Relaxed structures: R-3m NiCl2(0001) on R-3c InF3(01-12)

6 cells of NiCl2(0001) on 2 of InF3(01-12), with [01-10] along [01-1-1]; the film is strained by −1.7% and −3.7% in the plane and +3.0% along its normal. The learned potential PET-MAD placed the film on the substrate, for up to three pairs of terminations. DFT then relaxed up to 6 Å on each side of the interface, with the rest of the substrate held and the rest of the film rigid, and the same atoms of each slab alone.

The interface (48 Cl, 60 F, 20 In and 24 Ni atoms), relaxed in r2SCAN+rVV10:
152
Lattice="0 5.7461 0 -10.1654 0 0 0 0 56" pbc="T T F"
F -8.516 5.462 7.487
F -3.433 5.462 7.487
F -5.899 0.676 8.748
F -0.817 0.676 8.748
F -6.616 3.515 8.659
F -1.533 3.515 8.659
In -7.623 5.303 9.211
In -2.54 5.303 9.211
In -5.114 2.406 9.459
In -0.031 2.406 9.459
F -8.46 1.412 9.867
F -3.377 1.412 9.867
F -9.242 4.131 9.938
F -4.16 4.131 9.938
F -6.916 5.039 11.179
F -1.833 5.039 11.179
F -5.972 2.148 11.303
F -0.889 2.148 11.303
F -9.293 0.093 12.537
F -4.21 0.093 12.537
F -8.513 2.966 12.541
F -3.43 2.966 12.541
In -5.083 1.875 13.142
In 0 1.875 13.142
In -7.624 4.748 13.142
In -2.541 4.748 13.142
F -6.756 0.795 13.742
F -1.673 0.795 13.742
F -5.951 3.668 13.742
F -0.868 3.668 13.742
F -9.36 1.563 15.034
F -4.277 1.563 15.034
F -8.43 4.436 15.034
F -3.347 4.436 15.034
F -6.756 2.33 16.327
F -1.673 2.33 16.327
F -5.951 5.204 16.327
F -0.868 5.204 16.327
In -5.083 1.25 16.927
In 0 1.25 16.927
In -7.624 4.123 16.927
In -2.541 4.123 16.927
F -8.492 0.17 17.526
F -3.409 0.17 17.526
F -9.297 3.043 17.526
F -4.215 3.043 17.526
F -5.888 0.938 18.819
F -0.806 0.938 18.819
F -6.819 3.811 18.819
F -1.736 3.811 18.819
F -8.492 1.705 20.111
F -3.409 1.705 20.111
F -9.297 4.579 20.111
F -4.215 4.579 20.111
In -5.073 0.626 20.712
In -0.003 0.616 20.7
In -7.622 3.489 20.701
In -2.551 3.499 20.711
F -5.881 2.482 21.187
F -1.745 5.356 21.186
F -0.887 2.398 21.275
F -6.739 5.271 21.279
F -4.274 0.273 22.618
F -3.354 3.149 22.616
F -9.455 0.411 22.657
F -8.336 3.284 22.658
F -6.661 1.234 23.336
F -0.968 4.105 23.336
In -5.175 0.317 24.496
F -1.482 1.33 24.467
In -7.589 2.682 24.514
In -2.458 3.192 24.495
F -6.146 4.197 24.47
In -0.042 5.558 24.512
F -3.979 1.944 25.102
F -3.655 4.817 25.105
F -9.092 1.42 25.223
F -8.707 4.292 25.219
F -6.434 1.429 25.788
F -1.203 4.309 25.788
Cl -8.078 0.43 28.199
Cl -4.673 0.436 28.17
Cl -1.281 0.449 28.182
Cl -9.748 3.302 28.199
Cl -6.379 3.325 28.183
Cl -2.984 3.309 28.17
Ni -6.375 1.388 29.53
Ni -2.98 1.393 29.537
Ni -4.678 4.266 29.537
Ni -1.284 4.261 29.532
Ni -9.759 1.389 29.56
Ni -8.069 4.263 29.56
Cl -8.057 2.334 30.908
Cl -4.679 2.34 30.885
Cl -1.297 2.345 30.902
Cl -9.771 5.208 30.91
Cl -6.363 5.217 30.899
Cl -2.98 5.213 30.887
Cl -9.759 1.408 34.01
Cl -6.371 1.408 34.01
Cl -2.983 1.408 34.01
Cl -8.065 4.281 34.01
Cl -4.677 4.281 34.01
Cl -1.288 4.281 34.01
Ni -8.065 2.365 35.368
Ni -4.677 2.365 35.368
Ni -1.288 2.365 35.368
Ni -9.759 5.238 35.368
Ni -6.371 5.238 35.368
Ni -2.983 5.238 35.368
Cl -8.065 0.45 36.726
Cl -4.677 0.45 36.726
Cl -1.288 0.45 36.726
Cl -9.759 3.323 36.726
Cl -6.371 3.323 36.726
Cl -2.983 3.323 36.726
Cl -8.065 2.365 39.878
Cl -4.677 2.365 39.878
Cl -1.288 2.365 39.878
Cl -9.759 5.238 39.878
Cl -6.371 5.238 39.878
Cl -2.983 5.238 39.878
Ni -8.065 0.45 41.236
Ni -4.677 0.45 41.236
Ni -1.288 0.45 41.236
Ni -9.759 3.323 41.236
Ni -6.371 3.323 41.236
Ni -2.983 3.323 41.236
Cl -9.759 1.408 42.594
Cl -6.371 1.408 42.594
Cl -2.983 1.408 42.594
Cl -8.065 4.281 42.594
Cl -4.677 4.281 42.594
Cl -1.288 4.281 42.594
Cl -8.065 0.45 45.745
Cl -4.677 0.45 45.745
Cl -1.288 0.45 45.745
Cl -9.759 3.323 45.745
Cl -6.371 3.323 45.745
Cl -2.983 3.323 45.745
Ni -9.759 1.408 47.103
Ni -6.371 1.408 47.103
Ni -2.983 1.408 47.103
Ni -8.065 4.281 47.103
Ni -4.677 4.281 47.103
Ni -1.288 4.281 47.103
Cl -8.065 2.365 48.461
Cl -4.677 2.365 48.461
Cl -1.288 2.365 48.461
Cl -9.759 5.238 48.461
Cl -6.371 5.238 48.461
Cl -2.983 5.238 48.461

The strained slab of R-3m NiCl2(0001) alone (48 Cl and 24 Ni atoms), relaxed in r2SCAN+rVV10:
72
Lattice="0 5.7461 0 -10.1654 0 0 0 0 33.6" pbc="T T F"
Cl -8.065 0.434 6.641
Cl -4.677 0.434 6.641
Cl -1.288 0.434 6.641
Cl -9.759 3.307 6.641
Cl -6.371 3.307 6.641
Cl -2.982 3.307 6.641
Ni -9.759 1.391 7.999
Ni -6.371 1.391 7.999
Ni -2.982 1.391 7.999
Ni -8.065 4.264 7.999
Ni -4.677 4.264 7.999
Ni -1.288 4.264 7.999
Cl -8.065 2.349 9.357
Cl -4.677 2.349 9.357
Cl -1.288 2.349 9.357
Cl -9.759 5.222 9.357
Cl -6.371 5.222 9.357
Cl -2.982 5.222 9.357
Cl -9.759 1.391 12.508
Cl -6.371 1.391 12.508
Cl -2.982 1.391 12.508
Cl -8.065 4.264 12.508
Cl -4.677 4.264 12.508
Cl -1.288 4.264 12.508
Ni -8.065 2.349 13.866
Ni -4.677 2.349 13.866
Ni -1.288 2.349 13.866
Ni -9.759 5.222 13.866
Ni -6.371 5.222 13.866
Ni -2.982 5.222 13.866
Cl -8.065 0.434 15.224
Cl -4.677 0.434 15.224
Cl -1.288 0.434 15.224
Cl -9.759 3.307 15.224
Cl -6.371 3.307 15.224
Cl -2.982 3.307 15.224
Cl -8.065 2.349 18.376
Cl -4.677 2.349 18.376
Cl -1.288 2.349 18.376
Cl -9.759 5.222 18.376
Cl -6.371 5.222 18.376
Cl -2.982 5.222 18.376
Ni -8.065 0.434 19.734
Ni -4.677 0.434 19.734
Ni -1.288 0.434 19.734
Ni -9.759 3.307 19.734
Ni -6.371 3.307 19.734
Ni -2.982 3.307 19.734
Cl -9.759 1.391 21.092
Cl -6.371 1.391 21.092
Cl -2.982 1.391 21.092
Cl -8.065 4.264 21.092
Cl -4.677 4.264 21.092
Cl -1.288 4.264 21.092
Cl -8.065 0.434 24.243
Cl -4.677 0.434 24.243
Cl -1.288 0.434 24.243
Cl -9.759 3.307 24.243
Cl -6.371 3.307 24.243
Cl -2.982 3.307 24.243
Ni -9.759 1.391 25.601
Ni -6.371 1.391 25.601
Ni -2.982 1.391 25.601
Ni -8.065 4.264 25.601
Ni -4.677 4.264 25.601
Ni -1.288 4.264 25.601
Cl -8.065 2.349 26.959
Cl -4.677 2.349 26.959
Cl -1.288 2.349 26.959
Cl -9.759 5.222 26.959
Cl -6.371 5.222 26.959
Cl -2.982 5.222 26.959
